Relaxed structures from a DFT study of these cases:
- a 2-atom Cu cluster on bare α-MoO3(010)
- a single Cu adatom on bare α-MoO3(010)
- a 3-atom Cu cluster on bare α-MoO3(010)
- a 4-atom Cu cluster on bare α-MoO3(010)
- a 5-atom Cu cluster on bare α-MoO3(010)
- a 6-atom Cu cluster on bare α-MoO3(010)

They can include metastable forms and reference structures, such as a clean host or a free molecule. Learned potentials proposed many of the starting structures, and made any amorphous part.

A slab (Cu3Mo18O54, net moment 1 μB), relaxed in rev-vdW-DF2 with the first 27 atoms held:
75
Lattice="11.0355 0 0 0 11.7096 0 0 0 24.7" pbc="T T F"
O 2.754 3.767 2
O 6.432 3.767 2
O 10.111 3.767 2
O 2.754 7.671 2
O 6.432 7.671 2
O 10.111 7.671 2
O 2.754 11.574 2
O 6.432 11.574 2
O 10.111 11.574 2
Mo 2.754 3.602 3.657
Mo 6.432 3.602 3.657
Mo 10.111 3.602 3.657
Mo 2.754 7.505 3.657
Mo 6.432 7.505 3.657
Mo 10.111 7.505 3.657
Mo 2.754 11.408 3.657
Mo 6.432 11.408 3.657
Mo 10.111 11.408 3.657
O 2.754 1.868 3.876
O 6.432 1.868 3.876
O 10.111 1.868 3.876
O 2.754 5.771 3.876
O 6.432 5.771 3.876
O 10.111 5.771 3.876
O 2.754 9.674 3.876
O 6.432 9.674 3.876
O 10.111 9.674 3.876
O 0.921 3.897 4.222
O 4.593 3.895 4.206
O 8.265 3.898 4.219
O 0.92 7.798 4.228
O 4.593 7.793 4.203
O 8.266 7.799 4.226
O 0.913 11.701 4.207
O 4.593 11.701 4.194
O 8.274 11.701 4.205
O 10.108 3.895 5.962
O 10.108 7.817 5.957
O 10.109 0.003 6.054
O 2.755 3.9 6.113
O 6.434 3.898 6.111
O 2.755 7.788 6.112
O 6.434 7.788 6.11
O 2.759 11.708 6.063
O 6.43 11.707 6.062
O 0.926 2.007 6.418
O 4.596 2.009 6.421
O 8.259 2.01 6.415
O 0.915 5.891 6.394
O 4.597 5.909 6.435
O 8.269 5.896 6.394
O 0.933 9.793 6.423
O 4.596 9.806 6.417
O 8.252 9.799 6.42
Mo 0.915 0.221 6.627
Mo 4.594 0.237 6.635
Mo 8.273 0.231 6.625
Mo 0.892 4.106 6.571
Mo 8.294 4.117 6.57
Mo 0.893 8.018 6.564
Mo 8.292 8.029 6.562
Mo 4.593 4.138 6.666
Mo 4.593 8.039 6.665
O 0.887 0.086 8.303
O 4.593 0.1 8.31
O 8.3 0.092 8.301
O 0.576 4.003 8.275
O 4.592 4.014 8.344
O 8.607 4.006 8.274
O 0.557 7.838 8.258
O 8.623 7.846 8.257
O 4.593 7.924 8.343
Cu 10.115 4.678 9.332
Cu 10.109 7.115 9.295
Cu 10.055 5.923 11.281

A slab (Cu4Mo18O54, net moment 2 μB), relaxed in r2SCAN+rVV10 with the first 27 atoms held:
76
Lattice="11.0355 0 0 0 11.7096 0 0 0 24.7" pbc="T T F"
O 2.754 3.767 2
O 6.432 3.767 2
O 10.111 3.767 2
O 2.754 7.671 2
O 6.432 7.671 2
O 10.111 7.671 2
O 2.754 11.574 2
O 6.432 11.574 2
O 10.111 11.574 2
Mo 2.754 3.602 3.657
Mo 6.432 3.602 3.657
Mo 10.111 3.602 3.657
Mo 2.754 7.505 3.657
Mo 6.432 7.505 3.657
Mo 10.111 7.505 3.657
Mo 2.754 11.408 3.657
Mo 6.432 11.408 3.657
Mo 10.111 11.408 3.657
O 2.754 1.868 3.876
O 6.432 1.868 3.876
O 10.111 1.868 3.876
O 2.754 5.771 3.876
O 6.432 5.771 3.876
O 10.111 5.771 3.876
O 2.754 9.674 3.876
O 6.432 9.674 3.876
O 10.111 9.674 3.876
O 0.92 3.901 4.163
O 4.596 3.871 4.163
O 8.268 3.903 4.248
O 0.906 7.789 4.191
O 4.602 7.772 4.187
O 0.918 11.698 4.203
O 4.597 11.677 4.205
O 8.264 11.68 4.25
O 8.271 7.801 4.273
O 10.125 0.025 5.911
O 10.225 3.869 5.898
O 2.712 3.892 6.018
O 6.359 3.884 6.012
O 2.723 7.811 6.047
O 10.106 7.811 6.011
O 6.464 7.803 6.064
O 2.71 11.667 6.069
O 6.456 11.695 6.079
Mo 8.27 3.982 6.334
O 4.549 1.928 6.404
O 0.93 1.97 6.405
O 8.29 2.053 6.388
O 8.306 5.776 6.378
O 0.905 5.885 6.425
O 4.564 5.858 6.399
O 4.596 9.729 6.379
O 0.869 9.824 6.403
Mo 8.279 0.129 6.532
Mo 0.915 0.208 6.558
Mo 4.583 3.724 6.622
Mo 0.926 4.133 6.565
Mo 4.587 7.655 6.621
Mo 8.277 8.001 6.571
Mo 0.911 8.052 6.589
O 8.308 9.793 6.635
Mo 4.599 11.54 6.616
O 0.808 0.075 8.314
O 0.872 3.923 8.315
O 4.617 3.867 8.285
O 8.298 7.617 8.282
O 4.61 7.788 8.282
O 0.873 7.886 8.252
O 4.619 11.665 8.276
O 8.239 0.307 8.441
O 8.273 3.977 8.502
Cu 10.059 0.289 8.621
Cu 10.114 3.903 8.667
Cu 8.292 5.841 8.733
Cu 8.234 2.137 8.805

A slab (Cu4Mo18O54, net moment 2 μB), relaxed in r2SCAN+rVV10 with the first 27 atoms held:
76
Lattice="11.0355 0 0 0 11.7096 0 0 0 24.7" pbc="T T F"
O 2.754 3.767 2
O 6.432 3.767 2
O 10.111 3.767 2
O 2.754 7.671 2
O 6.432 7.671 2
O 10.111 7.671 2
O 2.754 11.574 2
O 6.432 11.574 2
O 10.111 11.574 2
Mo 2.754 3.602 3.657
Mo 6.432 3.602 3.657
Mo 10.111 3.602 3.657
Mo 2.754 7.505 3.657
Mo 6.432 7.505 3.657
Mo 10.111 7.505 3.657
Mo 2.754 11.408 3.657
Mo 6.432 11.408 3.657
Mo 10.111 11.408 3.657
O 2.754 1.868 3.876
O 6.432 1.868 3.876
O 10.111 1.868 3.876
O 2.754 5.771 3.876
O 6.432 5.771 3.876
O 10.111 5.771 3.876
O 2.754 9.674 3.876
O 6.432 9.674 3.876
O 10.111 9.674 3.876
O 0.908 3.878 4.246
O 4.599 3.889 4.21
O 8.274 3.875 4.208
O 0.915 7.779 4.214
O 4.588 7.794 4.198
O 8.276 7.794 4.189
O 4.598 11.705 4.177
O 8.264 11.702 4.18
O 0.915 11.688 4.265
O 10.017 0.009 5.93
O 2.784 3.896 5.9
O 2.853 11.703 5.929
O 6.401 3.921 6.032
O 2.762 7.829 6.047
O 6.418 7.819 6.017
O 6.419 11.7 6.045
O 10.115 3.898 6.056
O 10.117 7.814 6.069
O 0.938 1.887 6.392
O 4.614 1.984 6.407
O 8.233 1.966 6.421
O 4.582 5.882 6.41
O 8.265 5.906 6.372
O 4.613 9.834 6.441
O 8.249 9.809 6.409
Mo 0.912 11.665 6.373
Mo 0.927 3.865 6.509
Mo 4.593 4.128 6.536
O 0.916 9.863 6.474
Mo 4.595 0.221 6.593
Mo 8.26 0.195 6.593
Mo 8.282 4.128 6.582
O 0.94 5.851 6.553
Mo 8.272 8.013 6.599
Mo 4.593 8.054 6.59
Mo 0.919 7.696 6.652
O 8.303 3.98 8.245
O 4.58 7.86 8.25
O 8.302 0.049 8.347
O 4.507 0.108 8.349
O 4.494 3.929 8.288
O 0.93 7.907 8.308
O 8.273 7.874 8.261
O 0.88 3.758 8.427
O 0.886 0.082 8.536
Cu 2.702 3.769 8.59
Cu 10.087 0.06 8.702
Cu 2.722 0.178 8.718
Cu 0.85 1.939 8.768

A slab (Cu4Mo18O54), relaxed in r2SCAN+rVV10 with the first 27 atoms held:
76
Lattice="11.0355 0 0 0 11.7096 0 0 0 24.7" pbc="T T F"
O 2.754 3.767 2
O 6.432 3.767 2
O 10.111 3.767 2
O 2.754 7.671 2
O 6.432 7.671 2
O 10.111 7.671 2
O 2.754 11.574 2
O 6.432 11.574 2
O 10.111 11.574 2
Mo 2.754 3.602 3.657
Mo 6.432 3.602 3.657
Mo 10.111 3.602 3.657
Mo 2.754 7.505 3.657
Mo 6.432 7.505 3.657
Mo 10.111 7.505 3.657
Mo 2.754 11.408 3.657
Mo 6.432 11.408 3.657
Mo 10.111 11.408 3.657
O 2.754 1.868 3.876
O 6.432 1.868 3.876
O 10.111 1.868 3.876
O 2.754 5.771 3.876
O 6.432 5.771 3.876
O 10.111 5.771 3.876
O 2.754 9.674 3.876
O 6.432 9.674 3.876
O 10.111 9.674 3.876
O 0.915 3.867 4.17
O 4.601 3.892 4.242
O 8.263 3.892 4.238
O 0.915 7.78 4.187
O 4.593 7.794 4.189
O 8.271 7.793 4.186
O 0.915 11.682 4.197
O 4.588 11.704 4.217
O 8.276 11.705 4.212
O 6.434 0.008 5.923
O 2.767 3.899 6.011
O 6.434 3.906 6.015
O 10.095 3.899 6.005
O 2.774 7.801 6.036
O 6.433 7.819 5.989
O 10.088 7.799 6.034
O 2.778 0.002 6.084
O 10.084 0 6.075
O 8.255 1.986 6.349
O 0.912 1.945 6.382
O 4.608 1.985 6.351
O 0.913 5.839 6.381
O 4.604 5.882 6.393
O 8.258 5.885 6.393
O 0.913 9.756 6.396
O 4.606 9.828 6.367
O 8.256 9.83 6.364
Mo 4.604 0.212 6.507
Mo 8.259 0.217 6.505
Mo 4.576 4.128 6.496
Mo 8.287 4.134 6.494
Mo 0.913 3.755 6.604
Mo 0.914 7.649 6.604
Mo 4.592 8.055 6.566
Mo 8.27 8.059 6.564
Mo 0.913 11.56 6.627
O 4.886 0.088 8.223
O 7.984 0.091 8.223
O 4.554 3.901 8.233
O 8.313 3.904 8.23
O 4.614 7.892 8.23
O 8.25 7.897 8.228
O 0.91 3.877 8.268
O 0.912 7.781 8.264
O 0.909 11.702 8.29
Cu 6.434 0.705 9.174
Cu 7.617 2.753 9.447
Cu 5.253 2.753 9.451
Cu 6.437 1.826 11.224

A slab (Cu4Mo18O54), relaxed in r2SCAN+rVV10 with the first 27 atoms held:
76
Lattice="11.0355 0 0 0 11.7096 0 0 0 24.7" pbc="T T F"
O 2.754 3.767 2
O 6.432 3.767 2
O 10.111 3.767 2
O 2.754 7.671 2
O 6.432 7.671 2
O 10.111 7.671 2
O 2.754 11.574 2
O 6.432 11.574 2
O 10.111 11.574 2
Mo 2.754 3.602 3.657
Mo 6.432 3.602 3.657
Mo 10.111 3.602 3.657
Mo 2.754 7.505 3.657
Mo 6.432 7.505 3.657
Mo 10.111 7.505 3.657
Mo 2.754 11.408 3.657
Mo 6.432 11.408 3.657
Mo 10.111 11.408 3.657
O 2.754 1.868 3.876
O 6.432 1.868 3.876
O 10.111 1.868 3.876
O 2.754 5.771 3.876
O 6.432 5.771 3.876
O 10.111 5.771 3.876
O 2.754 9.674 3.876
O 6.432 9.674 3.876
O 10.111 9.674 3.876
O 0.916 3.886 4.207
O 4.592 3.875 4.194
O 8.267 3.901 4.224
O 0.909 7.812 4.228
O 4.598 7.771 4.171
O 8.277 7.789 4.242
O 0.915 11.7 4.195
O 4.591 11.683 4.19
O 8.273 11.691 4.188
O 10.116 3.908 5.945
O 2.72 0.001 6.048
O 10.126 0.017 6
O 2.748 7.811 5.983
O 6.454 7.798 6.042
O 10.118 7.804 5.988
O 6.446 11.696 6.037
O 2.719 3.897 6.069
O 6.44 3.901 6.065
O 0.915 5.893 6.219
O 8.277 2.004 6.319
O 4.586 1.946 6.393
O 4.585 5.849 6.379
O 8.289 5.87 6.393
O 4.587 9.742 6.381
O 8.29 9.78 6.392
O 0.892 2.051 6.467
Mo 0.896 4.145 6.501
Mo 8.265 4.088 6.499
Mo 0.936 8.023 6.473
Mo 8.271 8.021 6.512
O 0.902 9.777 6.459
Mo 8.271 0.233 6.56
Mo 0.912 0.263 6.599
Mo 4.582 3.748 6.62
Mo 4.595 7.655 6.604
Mo 4.591 11.55 6.606
O 8.292 0.105 8.227
O 8.49 3.877 8.215
O 0.654 4.248 8.248
O 0.963 7.641 8.18
O 8.34 7.822 8.248
O 0.89 0.073 8.258
O 4.577 3.894 8.283
O 4.569 7.776 8.268
O 4.598 11.684 8.266
Cu 0.467 6.158 9.172
Cu 9.869 4.486 9.296
Cu 9.193 6.773 9.459
Cu 10.354 5.761 11.19

A slab (Cu4Mo18O54, net moment 2 μB), relaxed in PBEsol with the first 27 atoms held:
76
Lattice="11.0355 0 0 0 11.7096 0 0 0 24.7" pbc="T T F"
O 2.754 3.767 2
O 6.432 3.767 2
O 10.111 3.767 2
O 2.754 7.671 2
O 6.432 7.671 2
O 10.111 7.671 2
O 2.754 11.574 2
O 6.432 11.574 2
O 10.111 11.574 2
Mo 2.754 3.602 3.657
Mo 6.432 3.602 3.657
Mo 10.111 3.602 3.657
Mo 2.754 7.505 3.657
Mo 6.432 7.505 3.657
Mo 10.111 7.505 3.657
Mo 2.754 11.408 3.657
Mo 6.432 11.408 3.657
Mo 10.111 11.408 3.657
O 2.754 1.868 3.876
O 6.432 1.868 3.876
O 10.111 1.868 3.876
O 2.754 5.771 3.876
O 6.432 5.771 3.876
O 10.111 5.771 3.876
O 2.754 9.674 3.876
O 6.432 9.674 3.876
O 10.111 9.674 3.876
O 0.92 3.886 4.171
O 4.597 3.862 4.176
O 0.906 7.778 4.191
O 4.602 7.763 4.185
O 0.918 11.686 4.21
O 4.597 11.666 4.207
O 8.266 3.902 4.261
O 8.271 7.793 4.29
O 8.263 11.669 4.273
O 10.12 0.005 5.905
O 10.201 3.864 5.871
O 2.707 3.881 6.034
O 6.384 3.868 6.034
O 2.728 7.8 6.042
O 10.107 7.819 6.012
O 6.46 7.803 6.065
O 2.709 11.671 6.079
O 6.461 11.689 6.093
Mo 8.275 3.968 6.329
O 4.556 1.919 6.401
O 0.913 1.961 6.415
O 8.301 2.02 6.378
O 4.577 5.842 6.397
O 8.305 5.768 6.389
O 0.897 5.869 6.424
O 4.589 9.726 6.383
O 0.883 9.815 6.421
Mo 8.285 0.116 6.522
Mo 0.91 0.183 6.558
Mo 4.58 3.726 6.606
Mo 0.915 4.105 6.555
Mo 4.586 7.651 6.605
Mo 0.913 8.027 6.58
Mo 8.277 7.993 6.555
O 8.304 9.8 6.637
Mo 4.596 11.542 6.605
O 0.879 7.853 8.246
O 0.791 0.062 8.322
O 0.839 3.908 8.315
O 4.604 3.863 8.274
O 8.302 7.601 8.274
O 4.603 7.781 8.271
O 4.615 11.663 8.271
O 8.232 0.311 8.434
O 8.24 3.966 8.49
Cu 10.047 0.288 8.574
Cu 10.08 3.9 8.588
Cu 8.291 5.833 8.707
Cu 8.238 2.132 8.808

A slab (Cu4Mo18O54, net moment 2 μB), relaxed in rev-vdW-DF2 with the first 27 atoms held:
76
Lattice="11.0355 0 0 0 11.7096 0 0 0 24.7" pbc="T T F"
O 2.754 3.767 2
O 6.432 3.767 2
O 10.111 3.767 2
O 2.754 7.671 2
O 6.432 7.671 2
O 10.111 7.671 2
O 2.754 11.574 2
O 6.432 11.574 2
O 10.111 11.574 2
Mo 2.754 3.602 3.657
Mo 6.432 3.602 3.657
Mo 10.111 3.602 3.657
Mo 2.754 7.505 3.657
Mo 6.432 7.505 3.657
Mo 10.111 7.505 3.657
Mo 2.754 11.408 3.657
Mo 6.432 11.408 3.657
Mo 10.111 11.408 3.657
O 2.754 1.868 3.876
O 6.432 1.868 3.876
O 10.111 1.868 3.876
O 2.754 5.771 3.876
O 6.432 5.771 3.876
O 10.111 5.771 3.876
O 2.754 9.674 3.876
O 6.432 9.674 3.876
O 10.111 9.674 3.876
O 0.919 3.891 4.178
O 4.599 3.866 4.188
O 0.906 7.782 4.209
O 4.601 7.767 4.205
O 0.917 11.691 4.224
O 4.597 11.67 4.224
O 8.266 3.903 4.288
O 8.271 7.797 4.296
O 8.263 11.673 4.287
O 10.21 3.857 5.913
O 10.12 11.708 5.946
O 2.707 3.876 6.068
O 6.38 3.87 6.065
O 2.726 7.796 6.089
O 6.458 7.792 6.101
O 10.104 7.808 6.062
O 2.709 11.665 6.114
O 6.458 11.689 6.123
O 4.555 1.916 6.446
O 8.308 2.02 6.435
Mo 8.277 3.971 6.373
O 4.573 5.833 6.443
O 8.312 5.779 6.432
O 4.591 9.721 6.428
O 0.913 1.957 6.473
O 0.898 5.869 6.476
O 0.878 9.809 6.456
Mo 8.283 0.103 6.573
Mo 0.91 0.169 6.614
Mo 0.918 4.095 6.618
Mo 0.911 8.014 6.646
Mo 8.273 7.968 6.619
Mo 4.581 3.731 6.668
Mo 4.585 7.651 6.665
O 8.305 9.793 6.685
Mo 4.596 11.545 6.664
O 4.614 3.853 8.346
O 4.61 7.77 8.341
O 0.877 7.867 8.323
O 4.617 11.658 8.339
O 0.797 0.041 8.384
O 0.847 3.911 8.385
O 8.262 7.605 8.351
O 8.208 0.29 8.492
O 8.222 3.969 8.546
Cu 10.035 0.225 8.693
Cu 10.076 3.91 8.712
Cu 8.15 2.122 8.914
Cu 8.199 5.838 8.873

A slab (Cu4Mo18O54), relaxed in PBEsol with the first 27 atoms held:
76
Lattice="11.0355 0 0 0 11.7096 0 0 0 24.7" pbc="T T F"
O 2.754 3.767 2
O 6.432 3.767 2
O 10.111 3.767 2
O 2.754 7.671 2
O 6.432 7.671 2
O 10.111 7.671 2
O 2.754 11.574 2
O 6.432 11.574 2
O 10.111 11.574 2
Mo 2.754 3.602 3.657
Mo 6.432 3.602 3.657
Mo 10.111 3.602 3.657
Mo 2.754 7.505 3.657
Mo 6.432 7.505 3.657
Mo 10.111 7.505 3.657
Mo 2.754 11.408 3.657
Mo 6.432 11.408 3.657
Mo 10.111 11.408 3.657
O 2.754 1.868 3.876
O 6.432 1.868 3.876
O 10.111 1.868 3.876
O 2.754 5.771 3.876
O 6.432 5.771 3.876
O 10.111 5.771 3.876
O 2.754 9.674 3.876
O 6.432 9.674 3.876
O 10.111 9.674 3.876
O 0.915 3.864 4.162
O 4.6 3.89 4.239
O 8.264 3.89 4.238
O 0.915 7.777 4.18
O 4.593 7.789 4.185
O 8.271 7.789 4.184
O 0.915 11.678 4.191
O 4.588 11.699 4.213
O 8.276 11.699 4.211
O 6.434 0.007 5.918
O 2.761 3.898 6.006
O 6.434 3.905 6.009
O 10.102 3.898 6.002
O 2.77 7.799 6.032
O 6.433 7.824 5.986
O 10.094 7.797 6.03
O 2.773 11.708 6.081
O 10.091 11.707 6.075
O 4.602 1.978 6.334
O 8.263 1.979 6.334
O 0.913 1.94 6.381
O 0.913 5.832 6.377
O 4.602 5.87 6.404
O 8.262 5.872 6.404
O 0.914 9.748 6.393
O 4.601 9.824 6.381
O 8.262 9.825 6.381
Mo 4.606 0.196 6.496
Mo 8.259 0.199 6.495
Mo 4.578 4.106 6.485
Mo 8.287 4.109 6.484
Mo 0.914 3.749 6.589
Mo 0.914 7.643 6.589
Mo 4.593 8.037 6.558
Mo 8.272 8.039 6.558
Mo 0.914 11.551 6.613
O 4.909 0.098 8.215
O 7.958 0.099 8.215
O 4.568 3.869 8.226
O 8.298 3.871 8.225
O 4.617 7.872 8.225
O 8.248 7.873 8.225
O 0.913 3.874 8.258
O 0.913 7.776 8.255
O 0.911 11.694 8.281
Cu 6.433 0.711 9.17
Cu 5.252 2.761 9.464
Cu 7.617 2.76 9.462
Cu 6.435 1.822 11.229

A slab (Cu4Mo18O54), relaxed in rev-vdW-DF2 with the first 27 atoms held:
76
Lattice="11.0355 0 0 0 11.7096 0 0 0 24.7" pbc="T T F"
O 2.754 3.767 2
O 6.432 3.767 2
O 10.111 3.767 2
O 2.754 7.671 2
O 6.432 7.671 2
O 10.111 7.671 2
O 2.754 11.574 2
O 6.432 11.574 2
O 10.111 11.574 2
Mo 2.754 3.602 3.657
Mo 6.432 3.602 3.657
Mo 10.111 3.602 3.657
Mo 2.754 7.505 3.657
Mo 6.432 7.505 3.657
Mo 10.111 7.505 3.657
Mo 2.754 11.408 3.657
Mo 6.432 11.408 3.657
Mo 10.111 11.408 3.657
O 2.754 1.868 3.876
O 6.432 1.868 3.876
O 10.111 1.868 3.876
O 2.754 5.771 3.876
O 6.432 5.771 3.876
O 10.111 5.771 3.876
O 2.754 9.674 3.876
O 6.432 9.674 3.876
O 10.111 9.674 3.876
O 0.915 3.868 4.177
O 0.915 7.781 4.2
O 4.593 7.795 4.2
O 8.271 7.795 4.199
O 0.915 11.682 4.206
O 4.588 11.704 4.23
O 8.277 11.704 4.228
O 4.601 3.894 4.256
O 8.264 3.894 4.255
O 2.761 3.889 6.041
O 6.433 3.894 6.047
O 10.102 3.889 6.039
O 6.433 7.81 6.029
O 6.433 11.708 5.956
O 2.771 7.788 6.075
O 10.093 7.791 6.073
O 2.771 11.702 6.116
O 10.092 11.701 6.112
O 0.914 1.934 6.428
O 4.604 1.976 6.385
O 8.263 1.976 6.383
O 0.916 5.825 6.42
O 4.602 5.869 6.443
O 8.263 5.87 6.441
O 0.912 9.741 6.441
O 4.604 9.818 6.416
O 8.263 9.819 6.415
Mo 4.578 4.094 6.541
Mo 8.286 4.096 6.54
Mo 4.606 0.182 6.553
Mo 8.258 0.185 6.552
Mo 0.914 3.753 6.65
Mo 4.595 8.022 6.621
Mo 8.27 8.024 6.62
Mo 0.914 7.647 6.652
Mo 0.914 11.555 6.674
O 4.893 0.086 8.281
O 7.975 0.088 8.281
O 0.913 3.869 8.328
O 4.561 3.88 8.291
O 8.305 3.881 8.29
O 0.914 7.769 8.327
O 4.618 7.878 8.298
O 8.248 7.88 8.297
O 0.911 11.691 8.352
Cu 6.433 0.704 9.277
Cu 5.232 2.783 9.588
Cu 7.637 2.782 9.587
Cu 6.435 1.82 11.371

A slab (Cu5Mo18O54, net moment 1 μB), relaxed in r2SCAN+rVV10 with the first 27 atoms held:
77
Lattice="11.0355 0 0 0 11.7096 0 0 0 24.7" pbc="T T F"
O 2.754 3.767 2
O 6.432 3.767 2
O 10.111 3.767 2
O 2.754 7.671 2
O 6.432 7.671 2
O 10.111 7.671 2
O 2.754 11.574 2
O 6.432 11.574 2
O 10.111 11.574 2
Mo 2.754 3.602 3.657
Mo 6.432 3.602 3.657
Mo 10.111 3.602 3.657
Mo 2.754 7.505 3.657
Mo 6.432 7.505 3.657
Mo 10.111 7.505 3.657
Mo 2.754 11.408 3.657
Mo 6.432 11.408 3.657
Mo 10.111 11.408 3.657
O 2.754 1.868 3.876
O 6.432 1.868 3.876
O 10.111 1.868 3.876
O 2.754 5.771 3.876
O 6.432 5.771 3.876
O 10.111 5.771 3.876
O 2.754 9.674 3.876
O 6.432 9.674 3.876
O 10.111 9.674 3.876
O 4.593 0.012 4.171
O 0.907 3.885 4.232
O 4.594 3.883 4.199
O 8.277 3.866 4.227
O 0.91 7.799 4.187
O 4.595 7.8 4.158
O 8.275 7.785 4.195
O 0.883 11.695 4.261
O 8.3 11.678 4.271
O 6.397 0 5.916
O 2.776 11.697 5.902
O 2.771 3.918 5.957
O 6.401 3.904 6
O 2.745 7.83 5.979
O 6.429 7.801 6.008
O 10.126 7.813 6.047
O 10.129 3.877 6.093
O 4.588 9.808 6.217
O 4.575 5.954 6.277
O 10.126 0.041 6.43
Mo 4.591 0.196 6.42
O 0.968 1.985 6.38
O 8.25 1.962 6.401
O 8.286 5.827 6.414
O 0.927 5.883 6.385
O 0.927 9.842 6.426
O 8.267 9.8 6.444
O 4.57 1.971 6.478
Mo 0.924 4.126 6.533
Mo 4.593 4.209 6.485
Mo 4.598 8.062 6.525
Mo 0.967 0.219 6.616
Mo 8.26 3.779 6.582
Mo 8.271 7.648 6.604
Mo 0.918 8.054 6.578
Mo 8.217 11.588 6.631
O 4.579 4.129 8.213
O 0.95 7.863 8.235
O 4.593 7.968 8.195
O 4.599 11.546 8.156
O 7.688 0.063 8.269
O 1.488 0.151 8.271
O 1.068 3.926 8.258
O 8.119 3.871 8.31
O 8.232 7.802 8.261
Cu 3.152 0.807 9.117
Cu 6.044 0.804 9.119
Cu 2.177 2.886 9.291
Cu 4.592 2.674 9.441
Cu 6.995 2.881 9.388

A slab (Cu5Mo18O54, net moment 1 μB), relaxed in r2SCAN+rVV10 with the first 27 atoms held:
77
Lattice="11.0355 0 0 0 11.7096 0 0 0 24.7" pbc="T T F"
O 2.754 3.767 2
O 6.432 3.767 2
O 10.111 3.767 2
O 2.754 7.671 2
O 6.432 7.671 2
O 10.111 7.671 2
O 2.754 11.574 2
O 6.432 11.574 2
O 10.111 11.574 2
Mo 2.754 3.602 3.657
Mo 6.432 3.602 3.657
Mo 10.111 3.602 3.657
Mo 2.754 7.505 3.657
Mo 6.432 7.505 3.657
Mo 10.111 7.505 3.657
Mo 2.754 11.408 3.657
Mo 6.432 11.408 3.657
Mo 10.111 11.408 3.657
O 2.754 1.868 3.876
O 6.432 1.868 3.876
O 10.111 1.868 3.876
O 2.754 5.771 3.876
O 6.432 5.771 3.876
O 10.111 5.771 3.876
O 2.754 9.674 3.876
O 6.432 9.674 3.876
O 10.111 9.674 3.876
O 0.917 3.866 4.181
O 0.914 7.782 4.188
O 4.597 7.769 4.208
O 8.268 7.761 4.216
O 0.913 11.683 4.213
O 4.587 11.685 4.239
O 8.277 11.672 4.249
O 8.259 3.847 4.277
O 4.603 3.861 4.288
O 2.759 3.86 5.996
O 10.134 3.889 6.013
O 2.738 7.825 6.003
O 6.418 7.816 6.049
O 10.141 7.783 6.028
O 6.432 11.611 5.957
O 2.753 0.032 6.086
O 10.105 0.023 6.089
O 6.406 3.973 6.069
O 4.546 9.797 6.325
O 0.921 2.004 6.378
O 8.301 5.839 6.398
O 0.955 5.861 6.373
O 4.524 5.903 6.382
O 8.326 9.743 6.354
O 0.912 9.829 6.399
O 4.63 1.911 6.535
O 8.249 1.943 6.533
Mo 4.536 4.155 6.505
Mo 0.911 0.227 6.617
Mo 8.343 4.017 6.565
Mo 0.915 4.103 6.596
Mo 8.275 7.794 6.59
Mo 0.913 8.049 6.572
Mo 4.587 7.975 6.57
Mo 8.277 11.563 6.555
Mo 4.579 11.699 6.574
Cu 6.444 2.053 7.052
O 0.917 7.873 8.235
O 4.617 7.894 8.236
O 0.913 0.115 8.286
O 0.909 3.973 8.264
O 4.489 4 8.253
O 8.435 4 8.312
O 8.244 7.83 8.254
O 4.83 11.548 8.289
O 8.004 11.556 8.272
Cu 6.422 0.609 9.137
Cu 5.25 2.701 9.301
Cu 7.617 2.686 9.313
Cu 6.416 1.827 11.121

A slab (Cu5Mo18O54, net moment 1 μB), relaxed in PBEsol with the first 27 atoms held:
77
Lattice="11.0355 0 0 0 11.7096 0 0 0 24.7" pbc="T T F"
O 2.754 3.767 2
O 6.432 3.767 2
O 10.111 3.767 2
O 2.754 7.671 2
O 6.432 7.671 2
O 10.111 7.671 2
O 2.754 11.574 2
O 6.432 11.574 2
O 10.111 11.574 2
Mo 2.754 3.602 3.657
Mo 6.432 3.602 3.657
Mo 10.111 3.602 3.657
Mo 2.754 7.505 3.657
Mo 6.432 7.505 3.657
Mo 10.111 7.505 3.657
Mo 2.754 11.408 3.657
Mo 6.432 11.408 3.657
Mo 10.111 11.408 3.657
O 2.754 1.868 3.876
O 6.432 1.868 3.876
O 10.111 1.868 3.876
O 2.754 5.771 3.876
O 6.432 5.771 3.876
O 10.111 5.771 3.876
O 2.754 9.674 3.876
O 6.432 9.674 3.876
O 10.111 9.674 3.876
O 4.594 0.005 4.165
O 0.906 3.883 4.232
O 4.594 3.88 4.195
O 8.278 3.865 4.221
O 0.909 7.795 4.184
O 4.595 7.796 4.154
O 8.275 7.783 4.19
O 0.881 11.69 4.263
O 8.302 11.675 4.275
O 6.399 0.001 5.908
O 2.77 3.918 5.945
O 2.777 11.694 5.894
O 6.404 3.909 5.989
O 2.744 7.837 5.976
O 6.433 7.804 6.004
O 10.122 7.814 6.048
O 10.125 3.883 6.1
O 4.59 9.809 6.227
O 4.576 5.95 6.283
Mo 4.592 0.181 6.411
O 0.962 1.982 6.377
O 8.251 1.964 6.394
O 8.284 5.825 6.424
O 0.926 5.879 6.4
O 0.921 9.841 6.44
O 10.123 0.047 6.469
O 4.572 1.965 6.467
Mo 0.926 4.109 6.525
Mo 4.592 4.195 6.471
Mo 4.597 8.049 6.516
O 8.268 9.803 6.453
Mo 0.969 0.206 6.61
Mo 8.257 3.786 6.571
Mo 8.271 7.656 6.595
Mo 0.917 8.04 6.575
Mo 8.217 11.598 6.621
O 4.575 4.111 8.203
O 0.951 7.856 8.237
O 4.593 7.957 8.189
O 4.606 11.541 8.159
O 7.662 0.08 8.257
O 1.522 0.157 8.263
O 1.089 3.904 8.253
O 8.101 3.86 8.304
O 8.228 7.811 8.257
Cu 3.168 0.808 9.087
Cu 6.039 0.806 9.093
Cu 2.186 2.881 9.291
Cu 4.6 2.678 9.428
Cu 7 2.876 9.387
